Relaxed structures from a DFT study of Ti on Si's site at the Si core of the Frank partial of vacancy type in SiC (P63mc)

They can include metastable forms and reference structures, such as a clean host or a free molecule. Learned potentials proposed many of the starting structures, and made any amorphous part.

The defect in the perfect supercell (C384Si383Ti, charge +2), relaxed in r2SCAN:
768
Lattice="15.992 -20.1532 0 15.992 20.1532 0 0 0 12.3107" pbc="T T T"
Si 17.77 -17.631 0
C 17.769 -15.737 -0.001
C 10.661 -13.228 0
C 15.992 -13.226 0
C 21.323 -13.227 0
Si 14.215 -12.595 -0.001
Si 19.546 -12.595 -0.001
C 8.885 -10.703 0
C 14.215 -10.702 0.001
C 19.546 -10.702 0
Si 10.662 -10.078 0.001
Si 15.993 -10.077 0.002
Si 21.323 -10.078 0.001
C 10.663 -8.19 0
C 15.992 -8.19 0
C 21.322 -8.19 0
Si 7.11 -7.56 0
Si 12.44 -7.558 0.001
Si 17.769 -7.558 0.001
Si 23.099 -7.558 0.001
C 7.113 -5.666 -0.001
C 12.44 -5.664 0
C 17.769 -5.664 0
C 23.098 -5.665 0
Si 15.992 -5.04 -0.001
Si 21.321 -5.04 -0.001
Si 26.651 -5.04 -0.001
C 10.665 -3.152 0
C 15.993 -3.152 0
C 21.321 -3.152 0.001
C 26.648 -3.152 0
Si 14.216 -2.52 -0.001
Si 19.544 -2.52 -0.001
Si 24.872 -2.52 0
C 3.56 -0.624 -0.001
C 8.887 -0.626 0
C 14.216 -0.626 0
C 19.545 -0.626 0.001
C 24.874 -0.626 0.001
Si 5.337 0 0
Si 10.664 -0.002 0.001
Si 15.993 -0.001 0.002
Si 21.322 -0.001 0.002
Si 26.651 -0.001 0.001
C 5.334 1.889 0
C 10.663 1.886 0
C 15.992 1.886 0
C 21.322 1.886 0
C 26.652 1.887 0
Si 7.111 2.519 0
Si 12.44 2.518 0.001
Si 17.769 2.518 0.001
Si 23.099 2.518 0.001
Si 28.429 2.519 0.001
C 7.109 4.413 -0.001
C 12.439 4.412 0
C 17.769 4.412 0
C 23.099 4.412 0
C 28.43 4.413 0
Si 10.662 5.036 -0.001
Si 15.992 5.036 -0.001
Si 21.322 5.037 -0.001
Si 26.652 5.037 -0.001
C 10.661 6.924 0
C 15.992 6.924 0
C 21.323 6.924 0
Si 8.884 7.556 -0.001
Si 14.215 7.555 -0.001
Si 19.546 7.556 -0.001
Si 24.876 7.557 -0.001
C 14.215 9.449 0.001
C 19.546 9.449 0
C 8.884 9.45 0.001
Si 10.661 10.074 0.002
Si 15.992 10.073 0.001
Si 21.324 10.073 0
C 10.66 11.962 0
C 15.991 11.96 -0.001
Si 12.437 12.593 0.001
Si 17.77 12.591 0
C 12.436 14.488 0
C 17.769 14.486 -0.001
Si 15.102 -17.63 1.54
C 15.103 -15.737 1.539
Si 13.325 -15.115 1.538
Si 18.658 -15.114 1.538
C 13.326 -13.227 1.539
C 18.658 -13.227 1.539
Si 11.549 -12.596 1.538
Si 16.88 -12.595 1.538
C 11.55 -10.702 1.539
C 16.881 -10.702 1.539
C 22.211 -10.702 1.539
Si 7.997 -10.079 1.54
Si 13.327 -10.077 1.54
Si 18.658 -10.077 1.54
C 7.998 -8.191 1.539
C 13.327 -8.19 1.539
C 18.657 -8.19 1.539
C 23.987 -8.19 1.539
Si 9.775 -7.559 1.54
Si 15.104 -7.558 1.54
Si 20.434 -7.558 1.54
Si 25.764 -7.559 1.54
C 9.776 -5.665 1.539
C 15.105 -5.664 1.539
C 20.433 -5.664 1.539
C 25.763 -5.665 1.539
Si 8 -5.041 1.538
Si 13.328 -5.04 1.538
Si 18.657 -5.04 1.538
Si 23.986 -5.04 1.538
C 2.777 -3.188 1.538
C 8.003 -3.153 1.539
C 13.329 -3.152 1.539
C 18.657 -3.152 1.539
C 23.985 -3.152 1.539
C 29.313 -3.151 1.54
Si 6.227 -2.521 1.538
Si 11.552 -2.52 1.538
Si 16.88 -2.52 1.538
Si 22.209 -2.52 1.538
Si 27.536 -2.52 1.539
C 6.223 -0.626 1.539
C 11.552 -0.626 1.539
C 16.881 -0.626 1.539
C 22.209 -0.626 1.54
C 27.539 -0.626 1.54
C 0.889 -0.523 1.54
Si 2.68 0.015 1.54
Si 7.999 -0.001 1.54
Si 13.328 -0.002 1.54
Si 18.657 -0.001 1.54
Si 23.987 -0.001 1.54
Si 29.316 -0.001 1.54
C 2.675 1.901 1.539
C 7.998 1.887 1.539
C 13.328 1.886 1.539
C 18.657 1.886 1.539
C 23.987 1.887 1.539
C 29.317 1.887 1.539
Si 4.449 2.526 1.54
Si 9.775 2.518 1.54
Si 15.104 2.518 1.54
Si 20.434 2.518 1.54
Si 25.764 2.519 1.54
C 4.446 4.418 1.539
C 9.774 4.412 1.539
C 15.104 4.412 1.539
C 20.434 4.412 1.539
C 25.764 4.412 1.539
Si 7.997 5.037 1.538
Si 13.327 5.036 1.538
Si 18.657 5.036 1.538
Si 23.987 5.037 1.538
C 7.996 6.925 1.539
C 13.327 6.924 1.539
C 18.658 6.924 1.539
C 23.988 6.924 1.539
Si 6.219 7.557 1.538
Si 11.549 7.556 1.538
Si 16.88 7.555 1.538
Si 22.211 7.556 1.538
C 11.549 9.449 1.539
C 16.881 9.449 1.539
C 22.212 9.449 1.539
Si 7.996 10.075 1.54
Si 13.326 10.073 1.54
Si 18.658 10.073 1.54
C 13.325 11.961 1.539
C 18.659 11.961 1.539
Si 15.102 12.591 1.54
Si 20.441 12.586 1.54
C 15.101 14.485 1.539
C 20.448 14.474 1.538
Si 13.324 15.113 1.538
Si 18.673 15.097 1.538
Ti 16.881 17.632 1.538
Si 15.985 -20.138 3.09
C 15.987 -18.252 3.086
Si 17.769 -17.631 3.079
C 17.769 -15.737 3.078
Si 15.991 -15.114 3.077
C 10.661 -13.228 3.078
C 15.992 -13.226 3.078
C 21.323 -13.227 3.078
Si 14.215 -12.595 3.077
Si 19.546 -12.595 3.077
C 8.885 -10.703 3.078
C 14.215 -10.702 3.078
C 19.546 -10.702 3.078
Si 10.662 -10.078 3.079
Si 15.993 -10.077 3.079
Si 21.323 -10.078 3.079
C 10.663 -8.19 3.078
C 15.992 -8.19 3.078
C 21.322 -8.19 3.078
Si 7.11 -7.56 3.079
Si 12.44 -7.558 3.079
Si 17.769 -7.558 3.079
Si 23.099 -7.558 3.079
C 7.113 -5.666 3.078
C 12.44 -5.664 3.078
C 17.769 -5.664 3.078
C 23.098 -5.665 3.078
Si 5.337 -5.042 3.078
Si 10.664 -5.04 3.077
Si 15.992 -5.04 3.077
Si 21.321 -5.04 3.077
Si 26.651 -5.04 3.077
C 5.352 -3.153 3.087
C 10.665 -3.152 3.078
C 15.993 -3.152 3.078
C 21.321 -3.152 3.078
C 26.648 -3.152 3.079
Si 3.578 -2.521 3.085
Si 8.889 -2.52 3.078
Si 14.216 -2.52 3.077
Si 19.544 -2.52 3.077
Si 24.872 -2.52 3.077
C 3.56 -0.624 3.079
C 8.887 -0.626 3.078
C 14.216 -0.626 3.078
C 19.545 -0.626 3.078
C 24.874 -0.626 3.079
C 30.203 -0.624 3.082
Si 5.337 0 3.08
Si 10.664 -0.002 3.079
Si 15.993 -0.001 3.079
Si 21.322 -0.001 3.079
Si 26.651 -0.001 3.08
C 5.334 1.889 3.078
C 10.663 1.886 3.078
C 15.992 1.886 3.078
C 21.322 1.886 3.078
C 26.652 1.887 3.078
Si 7.11 2.519 3.079
Si 12.44 2.518 3.079
Si 17.769 2.518 3.079
Si 23.099 2.518 3.079
Si 28.429 2.519 3.079
C 7.109 4.413 3.078
C 12.439 4.412 3.078
C 17.769 4.412 3.078
C 23.099 4.412 3.078
C 28.43 4.413 3.078
Si 5.332 5.039 3.077
Si 10.662 5.036 3.076
Si 15.992 5.036 3.077
Si 21.322 5.037 3.077
Si 26.652 5.037 3.077
C 10.661 6.924 3.078
C 15.992 6.924 3.078
C 21.323 6.924 3.078
Si 8.884 7.557 3.077
Si 14.215 7.555 3.077
Si 19.546 7.556 3.077
Si 24.876 7.557 3.077
C 14.215 9.449 3.078
C 19.546 9.449 3.078
C 8.884 9.45 3.078
Si 10.661 10.074 3.079
Si 15.992 10.073 3.079
Si 21.324 10.073 3.08
C 10.66 11.962 3.078
C 15.991 11.96 3.079
C 21.326 11.959 3.079
Si 12.437 12.593 3.079
Si 17.77 12.592 3.079
C 12.436 14.488 3.078
C 17.769 14.486 3.078
Si 15.983 15.097 3.089
Si 14.195 17.632 3.092
C 15.935 16.965 3.17
Si 15.1 -17.627 4.622
C 15.101 -15.735 4.619
Si 13.325 -15.114 4.616
Si 18.657 -15.115 4.615
C 13.326 -13.226 4.617
C 18.658 -13.227 4.617
Si 11.549 -12.596 4.616
Si 16.88 -12.595 4.616
C 11.55 -10.702 4.617
C 16.881 -10.702 4.617
C 22.211 -10.702 4.617
Si 7.997 -10.078 4.618
Si 13.327 -10.077 4.618
Si 18.658 -10.077 4.618
C 7.998 -8.191 4.617
C 13.327 -8.19 4.617
C 18.657 -8.19 4.617
C 23.987 -8.19 4.617
Si 9.775 -7.559 4.618
Si 15.104 -7.558 4.618
Si 20.434 -7.558 4.618
Si 25.764 -7.559 4.618
C 9.776 -5.665 4.617
C 15.105 -5.664 4.616
C 20.433 -5.664 4.616
C 25.762 -5.665 4.617
Si 8 -5.04 4.616
Si 13.328 -5.04 4.615
Si 18.657 -5.04 4.615
Si 23.986 -5.04 4.616
C 2.667 -3.15 4.618
C 8.005 -3.152 4.62
C 13.329 -3.152 4.617
C 18.657 -3.152 4.617
C 23.984 -3.152 4.617
C 29.298 -3.153 4.627
Si 6.231 -2.52 4.621
Si 11.552 -2.52 4.616
Si 16.88 -2.52 4.616
Si 22.208 -2.52 4.616
Si 27.529 -2.52 4.621
C 0.887 -0.624 4.62
C 6.224 -0.625 4.618
C 11.552 -0.626 4.617
C 16.881 -0.626 4.617
C 22.209 -0.626 4.617
C 27.537 -0.625 4.619
Si 2.667 -0.001 4.618
Si 8 -0.001 4.618
Si 13.329 -0.002 4.618
Si 18.657 -0.001 4.618
Si 23.986 -0.001 4.618
Si 29.314 0 4.62
C 2.666 1.887 4.616
C 7.998 1.887 4.617
C 13.328 1.886 4.617
C 18.657 1.886 4.617
C 23.987 1.887 4.617
C 29.316 1.889 4.619
Si 4.443 2.519 4.617
Si 9.775 2.518 4.618
Si 15.104 2.518 4.618
Si 20.434 2.518 4.618
Si 25.764 2.519 4.618
C 4.442 4.413 4.616
C 9.774 4.412 4.616
C 15.104 4.412 4.616
C 20.434 4.412 4.616
C 25.764 4.412 4.617
Si 7.997 5.037 4.615
Si 13.327 5.036 4.615
Si 18.657 5.036 4.615
Si 23.987 5.037 4.615
C 7.996 6.925 4.617
C 13.327 6.924 4.617
C 18.658 6.924 4.617
C 23.988 6.924 4.617
Si 6.219 7.557 4.616
Si 11.549 7.555 4.616
Si 16.88 7.555 4.616
Si 22.211 7.556 4.616
C 11.549 9.449 4.617
C 16.881 9.449 4.617
C 22.212 9.449 4.618
Si 7.996 10.075 4.618
Si 13.325 10.072 4.618
Si 18.658 10.074 4.618
C 13.323 11.958 4.617
C 18.658 11.961 4.617
Si 15.1 12.586 4.622
Si 20.435 12.594 4.617
C 15.096 14.473 4.626
C 20.436 14.489 4.616
Si 13.321 15.111 4.619
Si 18.658 15.114 4.616
Si 16.876 17.632 4.635
C 15.99 -18.264 6.157
Si 17.769 -17.634 6.156
C 17.768 -15.739 6.155
Si 15.991 -15.113 6.155
C 10.661 -13.228 6.156
C 15.992 -13.226 6.156
C 21.323 -13.228 6.156
Si 14.215 -12.595 6.155
Si 19.546 -12.596 6.155
C 8.885 -10.703 6.156
C 14.215 -10.702 6.156
C 19.546 -10.702 6.156
Si 10.662 -10.078 6.157
Si 15.993 -10.077 6.157
Si 21.323 -10.078 6.157
C 10.663 -8.19 6.156
C 15.992 -8.19 6.155
C 21.322 -8.19 6.155
Si 7.109 -7.558 6.156
Si 12.44 -7.558 6.156
Si 17.769 -7.558 6.156
Si 23.099 -7.558 6.156
C 7.109 -5.664 6.155
C 12.44 -5.664 6.155
C 17.769 -5.664 6.155
C 23.098 -5.665 6.155
Si 5.332 -5.04 6.154
Si 10.664 -5.04 6.154
Si 15.992 -5.04 6.154
Si 21.321 -5.04 6.154
Si 26.648 -5.04 6.156
C 5.335 -3.151 6.156
C 10.666 -3.152 6.156
C 15.993 -3.152 6.155
C 21.32 -3.152 6.155
C 26.644 -3.152 6.159
Si 3.557 -2.52 6.156
Si 8.89 -2.52 6.156
Si 14.217 -2.52 6.154
Si 19.544 -2.52 6.154
Si 24.87 -2.52 6.156
C 3.556 -0.626 6.156
C 8.888 -0.626 6.156
C 14.216 -0.626 6.156
C 19.545 -0.626 6.156
C 24.873 -0.626 6.157
C 30.205 -0.626 6.157
Si -0.001 0.001 6.159
Si 5.333 -0.001 6.157
Si 10.664 -0.001 6.157
Si 15.993 -0.001 6.157
Si 21.322 -0.001 6.157
Si 26.65 -0.001 6.158
C 5.332 1.887 6.155
C 10.663 1.886 6.155
C 15.992 1.886 6.155
C 21.322 1.886 6.155
C 26.651 1.887 6.156
Si 7.109 2.519 6.156
Si 12.44 2.518 6.156
Si 17.769 2.518 6.156
Si 23.099 2.518 6.156
Si 28.428 2.52 6.157
C 7.108 4.412 6.155
C 12.439 4.412 6.155
C 17.769 4.412 6.155
C 23.099 4.412 6.155
C 28.429 4.414 6.156
Si 5.331 5.037 6.154
Si 10.662 5.036 6.154
Si 15.992 5.036 6.154
Si 21.322 5.037 6.154
Si 26.652 5.038 6.154
C 10.661 6.924 6.156
C 15.992 6.923 6.156
C 21.323 6.924 6.156
Si 8.884 7.556 6.155
Si 14.215 7.555 6.155
Si 19.546 7.556 6.155
Si 24.876 7.557 6.155
C 8.884 9.45 6.156
C 14.215 9.448 6.156
C 19.547 9.45 6.156
Si 10.661 10.074 6.157
Si 15.993 10.072 6.158
Si 21.324 10.075 6.157
C 10.659 11.962 6.156
C 15.992 11.958 6.157
C 21.324 11.963 6.155
Si 12.436 12.592 6.157
Si 17.769 12.594 6.156
C 12.433 14.486 6.157
C 17.768 14.488 6.155
Si 15.989 15.111 6.157
C 15.99 17 6.169
Si 14.21 17.632 6.158
Si 15.102 -17.633 7.695
C 15.102 -15.739 7.694
Si 13.325 -15.115 7.693
Si 18.657 -15.116 7.693
C 13.326 -13.227 7.695
C 18.658 -13.227 7.694
Si 11.549 -12.596 7.693
Si 16.881 -12.595 7.693
C 11.55 -10.702 7.695
C 16.881 -10.701 7.695
C 22.211 -10.703 7.695
Si 7.997 -10.078 7.696
Si 13.328 -10.077 7.696
Si 18.658 -10.077 7.696
C 7.997 -8.19 7.694
C 13.328 -8.19 7.694
C 18.657 -8.19 7.694
C 23.986 -8.191 7.694
Si 9.774 -7.558 7.695
Si 15.105 -7.558 7.695
Si 20.434 -7.558 7.695
Si 25.763 -7.559 7.695
C 9.775 -5.664 7.694
C 15.105 -5.664 7.694
C 20.434 -5.664 7.694
C 25.761 -5.666 7.694
Si 7.998 -5.04 7.693
Si 13.328 -5.04 7.693
Si 18.657 -5.04 7.693
Si 23.984 -5.04 7.693
C 2.667 -3.151 7.694
C 8 -3.152 7.694
C 13.33 -3.152 7.694
C 18.657 -3.152 7.695
C 23.981 -3.152 7.695
C 29.313 -3.154 7.695
Si 6.223 -2.52 7.693
Si 11.554 -2.52 7.693
Si 16.88 -2.52 7.693
Si 22.207 -2.52 7.694
Si 27.536 -2.521 7.694
C 0.889 -0.625 7.695
C 6.222 -0.626 7.694
C 11.553 -0.626 7.695
C 16.881 -0.626 7.695
C 22.209 -0.626 7.695
C 27.539 -0.626 7.695
Si 2.667 -0.001 7.695
Si 7.999 -0.001 7.695
Si 13.329 -0.001 7.695
Si 18.657 -0.001 7.696
Si 23.985 -0.001 7.696
Si 29.316 -0.001 7.696
C 2.665 1.887 7.694
C 7.997 1.887 7.694
C 13.328 1.886 7.694
C 18.657 1.886 7.694
C 23.986 1.887 7.694
C 29.317 1.888 7.694
Si 4.443 2.519 7.695
Si 9.774 2.518 7.695
Si 15.105 2.518 7.695
Si 20.434 2.518 7.695
Si 25.763 2.519 7.695
C 4.442 4.413 7.694
C 9.773 4.412 7.694
C 15.104 4.411 7.694
C 20.434 4.412 7.694
C 25.764 4.413 7.694
Si 7.996 5.037 7.693
Si 13.327 5.036 7.693
Si 18.657 5.036 7.693
Si 23.987 5.037 7.693
C 7.996 6.925 7.694
C 13.327 6.924 7.695
C 18.658 6.924 7.695
C 23.988 6.925 7.695
Si 6.219 7.557 7.693
Si 11.549 7.556 7.693
Si 16.881 7.555 7.693
Si 22.211 7.556 7.693
C 11.549 9.449 7.695
C 16.881 9.447 7.695
C 22.212 9.45 7.695
Si 7.996 10.075 7.696
Si 13.326 10.073 7.696
Si 18.658 10.074 7.696
C 13.325 11.96 7.694
C 18.658 11.962 7.694
Si 15.102 12.591 7.695
Si 20.435 12.595 7.695
C 15.1 14.485 7.694
C 20.435 14.489 7.694
Si 13.323 15.111 7.693
Si 18.657 15.114 7.693
Si 16.88 17.633 7.693
C 15.99 -18.264 9.232
Si 17.769 -17.634 9.234
C 17.768 -15.74 9.233
Si 15.991 -15.113 9.231
C 10.661 -13.228 9.233
C 15.992 -13.226 9.233
C 21.323 -13.228 9.233
Si 14.215 -12.595 9.232
Si 19.546 -12.596 9.232
C 8.885 -10.703 9.233
C 14.215 -10.702 9.233
C 19.546 -10.702 9.233
Si 10.662 -10.078 9.234
Si 15.993 -10.077 9.235
Si 21.323 -10.078 9.234
C 10.663 -8.19 9.233
C 15.992 -8.19 9.233
C 21.322 -8.19 9.233
Si 7.109 -7.558 9.234
Si 12.44 -7.558 9.234
Si 17.769 -7.558 9.234
Si 23.099 -7.558 9.234
C 7.11 -5.664 9.233
C 12.44 -5.664 9.233
C 17.769 -5.664 9.233
C 23.097 -5.665 9.233
Si 5.332 -5.039 9.232
Si 10.664 -5.04 9.231
Si 15.992 -5.04 9.232
Si 21.321 -5.04 9.232
Si 26.648 -5.041 9.231
C 5.335 -3.151 9.232
C 10.666 -3.152 9.232
C 15.993 -3.152 9.233
C 21.32 -3.152 9.234
C 26.644 -3.153 9.231
Si 3.557 -2.52 9.231
Si 8.89 -2.52 9.231
Si 14.216 -2.52 9.232
Si 19.544 -2.52 9.233
Si 24.87 -2.52 9.231
C 3.556 -0.626 9.233
C 8.888 -0.626 9.233
C 14.216 -0.626 9.233
C 19.545 -0.626 9.234
C 24.873 -0.626 9.233
C 30.205 -0.626 9.233
Si -0.001 0.001 9.232
Si 5.333 -0.001 9.234
Si 10.664 -0.001 9.234
Si 15.993 -0.001 9.235
Si 21.322 -0.001 9.235
Si 26.65 -0.001 9.234
C 5.332 1.887 9.233
C 10.663 1.886 9.233
C 15.992 1.886 9.233
C 21.322 1.886 9.233
C 26.651 1.887 9.233
Si 7.109 2.518 9.234
Si 12.44 2.518 9.234
Si 17.769 2.518 9.234
Si 23.099 2.518 9.234
Si 28.428 2.52 9.233
C 7.108 4.412 9.233
C 12.439 4.412 9.233
C 17.769 4.412 9.233
C 23.099 4.412 9.233
C 28.429 4.414 9.232
Si 5.331 5.037 9.232
Si 10.662 5.036 9.232
Si 15.992 5.036 9.232
Si 21.322 5.037 9.232
Si 26.652 5.038 9.232
C 10.661 6.924 9.233
C 15.992 6.923 9.233
C 21.323 6.924 9.233
Si 8.884 7.556 9.232
Si 14.215 7.555 9.232
Si 19.546 7.556 9.232
Si 24.876 7.557 9.232
C 8.884 9.45 9.233
C 14.215 9.448 9.233
C 19.546 9.45 9.233
Si 10.661 10.074 9.235
Si 15.993 10.072 9.234
Si 21.324 10.075 9.234
C 10.659 11.962 9.233
C 15.992 11.958 9.231
C 21.324 11.963 9.233
Si 12.436 12.592 9.234
Si 17.769 12.594 9.234
C 12.433 14.486 9.232
C 17.768 14.488 9.233
Si 15.989 15.111 9.229
C 15.99 17 9.22
Si 14.21 17.632 9.23
Si 15.1 -17.627 10.768
C 15.101 -15.735 10.769
Si 13.325 -15.114 10.77
Si 18.657 -15.115 10.77
C 13.326 -13.226 10.772
C 18.658 -13.227 10.772
Si 11.549 -12.596 10.771
Si 16.88 -12.595 10.771
C 11.55 -10.702 10.772
C 16.881 -10.702 10.772
C 22.211 -10.702 10.772
Si 7.997 -10.079 10.773
Si 13.327 -10.077 10.773
Si 18.658 -10.077 10.773
C 7.998 -8.191 10.771
C 13.327 -8.19 10.772
C 18.657 -8.19 10.772
C 23.987 -8.19 10.772
Si 9.775 -7.559 10.773
Si 15.104 -7.558 10.773
Si 20.434 -7.558 10.773
Si 25.764 -7.559 10.773
C 9.776 -5.665 10.771
C 15.105 -5.664 10.772
C 20.433 -5.664 10.772
C 25.762 -5.665 10.772
Si 8 -5.04 10.77
Si 13.328 -5.04 10.771
Si 18.657 -5.04 10.771
Si 23.985 -5.04 10.771
C 2.668 -3.15 10.77
C 8.006 -3.152 10.769
C 13.329 -3.152 10.772
C 18.657 -3.152 10.772
C 23.984 -3.152 10.772
C 29.298 -3.153 10.762
Si 6.231 -2.52 10.766
Si 11.552 -2.52 10.771
Si 16.88 -2.52 10.771
Si 22.208 -2.52 10.771
Si 27.529 -2.52 10.767
C 0.887 -0.624 10.769
C 6.224 -0.625 10.77
C 11.552 -0.626 10.772
C 16.881 -0.626 10.772
C 22.209 -0.626 10.773
C 27.537 -0.625 10.771
Si 2.667 -0.001 10.772
Si 8 -0.001 10.772
Si 13.329 -0.002 10.773
Si 18.657 -0.001 10.774
Si 23.986 -0.001 10.773
Si 29.315 0 10.771
C 2.666 1.887 10.772
C 7.998 1.887 10.771
C 13.328 1.886 10.772
C 18.657 1.886 10.772
C 23.987 1.887 10.772
C 29.316 1.889 10.77
Si 4.444 2.519 10.773
Si 9.775 2.518 10.773
Si 15.104 2.518 10.773
Si 20.434 2.518 10.773
Si 25.764 2.519 10.773
C 4.442 4.413 10.772
C 9.774 4.412 10.771
C 15.104 4.412 10.772
C 20.434 4.412 10.772
C 25.764 4.412 10.772
Si 7.997 5.037 10.77
Si 13.327 5.036 10.771
Si 18.657 5.036 10.771
Si 23.987 5.037 10.771
C 7.996 6.925 10.772
C 13.327 6.924 10.772
C 18.658 6.924 10.772
C 23.988 6.924 10.772
Si 6.219 7.557 10.771
Si 11.549 7.555 10.771
Si 16.88 7.555 10.771
Si 22.211 7.556 10.771
C 11.549 9.449 10.772
C 16.881 9.449 10.772
C 22.212 9.449 10.771
Si 7.996 10.075 10.773
Si 13.325 10.072 10.773
Si 18.658 10.074 10.773
C 13.323 11.958 10.771
C 18.658 11.961 10.771
Si 15.1 12.586 10.769
Si 20.436 12.594 10.773
C 15.096 14.473 10.762
C 20.436 14.488 10.772
Si 13.321 15.111 10.768
Si 18.658 15.114 10.77
Si 16.876 17.632 10.752
C 15.935 16.965 12.218
Si 15.985 -20.138 12.301
C 15.987 -18.252 12.303
Si 15.991 -15.114 12.309
Si 5.337 -5.042 12.308
Si 10.664 -5.04 12.309
C 5.352 -3.153 12.301
Si 3.578 -2.521 12.302
Si 8.889 -2.52 12.309
C 30.203 -0.624 12.308
Si 5.332 5.039 12.309
C 21.326 11.959 12.309
Si 15.983 15.096 12.298
Si 14.195 17.632 12.296
